Relaxed surfaces of Th2NiRu (Fm-3m)

Miller indices refer to the conventional cell with roughly a = 7.0 Å. A slab's termination, or an adsorbate's site, needn't be the most stable one. Unless it was free, the lattice is the bulk crystal's, which may come from another functional.

A (110) slab (6 Ni, 6 Ru and 12 Th atoms), relaxed in r2SCAN with the first 8 atoms held:
24
Lattice="4.9731 0 0 0 7.033 0 0 0 28.0528" pbc="T T F"
Ni 0 0 12.783
Th 2.487 1.758 12.783
Ru 0 3.517 12.783
Th 2.487 5.275 12.783
Ru 2.487 0 15.27
Th 0 1.758 15.27
Ni 2.487 3.517 15.27
Th 0 5.275 15.27
Th 2.487 1.745 7.633
Th 2.487 5.288 7.633
Ni 0 0 8.116
Ru 0 3.517 8.207
Ni 2.487 3.517 9.739
Ru 2.487 0 9.787
Th 0 1.761 10.281
Th 0 5.272 10.281
Th 2.487 1.755 17.772
Th 2.487 5.278 17.772
Ni 0 0 18.314
Ru 0 3.517 18.265
Ru 2.487 0 19.846
Ni 2.487 3.517 19.937
Th 0 1.772 20.42
Th 0 5.261 20.42

A (111) slab (8 Ni, 8 Ru and 16 Th atoms), relaxed in r2SCAN with the first 14 atoms held:
32
Lattice="4.9731 0 0 0 8.6137 0 0 0 31.8621" pbc="T T F"
Th 2.487 1.436 12.886
Th 0 5.742 12.886
Ru 0 0 13.901
Ru 2.487 4.307 13.901
Th 0 2.871 14.916
Th 2.487 7.178 14.916
Ni 2.487 1.436 15.931
Ni 0 5.742 15.931
Th 0 0 16.946
Th 2.487 4.307 16.946
Ru 0 2.871 17.961
Ru 2.487 7.178 17.961
Th 2.487 1.436 18.976
Th 0 5.742 18.976
Ni 0 0.057 8.514
Th 0 2.827 8.66
Th 2.487 7.269 8.677
Ru 2.487 1.506 9.856
Ru 0 5.641 9.914
Th 2.487 4.31 10.788
Th 0 0.01 10.985
Ni 0 2.91 11.264
Ni 2.487 7.142 11.323
Ni 0 0.036 20.539
Ni 2.487 4.268 20.598
Th 2.487 7.168 20.877
Th 0 2.868 21.074
Ru 2.487 1.537 21.949
Ru 0 5.672 22.007
Th 2.487 4.351 23.202
Th 0 8.523 23.185
Ni 2.487 7.121 23.348

A (311) slab (7 Ni, 7 Ru and 14 Th atoms), relaxed in r2SCAN with the first 12 atoms held:
28
Lattice="4.9731 0 0 -2.4866 8.247 0 0 0 29.9336" pbc="T T F"
Ru 2.487 2.249 12.051
Th 0 7.497 12.581
Ni 0 4.498 13.111
Th 0 1.499 13.641
Ru 2.487 6.748 14.172
Th 2.487 3.749 14.702
Ni 2.487 0.75 15.232
Th 0 5.998 15.762
Ru 0 2.999 16.292
Th 0 0 16.822
Ni 2.487 5.248 17.352
Th 2.487 2.249 17.883
Ru 0 0.326 8.153
Th 2.487 6.105 8.31
Th 2.487 0.4 9.225
Ni 2.487 3.492 9.479
Ru 0 5.848 10.12
Th 0 2.824 10.226
Ni 2.487 7.72 10.719
Th 2.487 5.13 11.648
Ru 0 7.855 18.15
Th 0 4.627 18.758
Th 2.487 6.998 20.152
Ni 0 2.18 20.345
Ru 2.487 3.812 20.571
Ni 0 6.839 20.688
Th 2.487 1.31 21.324
Th 0 4.302 22.075

A (331) slab (14 Ni, 14 Ru and 28 Th atoms), relaxed in r2SCAN with the first 22 atoms held:
56
Lattice="9.9462 0 0 2.4866 10.8386 0 0 0 26.9144" pbc="T T F"
Ni 4.973 7.986 11.44
Ni 9.946 7.986 11.44
Th 2.487 6.275 11.844
Th 7.46 6.275 11.844
Ru 4.973 4.564 12.247
Ru 9.946 4.564 12.247
Th 2.487 2.852 12.65
Th 7.46 2.852 12.65
Ni 4.973 1.141 13.054
Ni 9.946 1.141 13.054
Th 4.973 10.268 13.457
Th 9.946 10.268 13.457
Ru 2.487 8.557 13.861
Ru 7.46 8.557 13.861
Th 4.973 6.845 14.264
Th 9.946 6.845 14.264
Ni 2.487 5.134 14.667
Ni 7.46 5.134 14.667
Th 4.973 3.423 15.071
Th 9.946 3.423 15.071
Ru 2.487 1.711 15.474
Ru 7.46 1.711 15.474
Th 2.456 1.828 8.072
Ni 0.441 0.089 8.626
Th 5.05 9.075 8.607
Th 9.838 9.52 8.605
Ni 4.469 0.054 8.671
Th 10.003 5.794 9.297
Th 4.803 5.487 9.379
Ru 3.037 7.389 9.379
Ru 8.108 7.525 9.371
Ni 2.001 3.774 9.942
Th 9.607 2.26 10.131
Th 5.275 2.196 10.17
Ni 7.383 4.238 10.171
Ru 2.43 0.741 10.57
Ru 7.446 0.257 10.834
Th 2.526 9.68 11.053
Th 7.373 9.669 11.151
Th 12.3 10.745 15.773
Th 7.573 10.833 15.816
Ni 4.964 9.453 15.989
Ni 9.918 8.728 16.489
Ru 5.395 5.367 16.781
Th 2.805 7.327 16.751
Th 7.197 7.495 16.845
Ru 10.016 5.815 16.947
Ni 10.203 2.002 17.512
Th 7.58 3.989 17.51
Th 2.392 3.82 17.614
Ni 4.417 1.922 17.653
Th 2.409 0.184 18.238
Ru 12.068 9.505 18.208
Ru 7.991 9.802 18.281
Th 7.497 0.551 18.364
Th 10.047 7.78 18.941
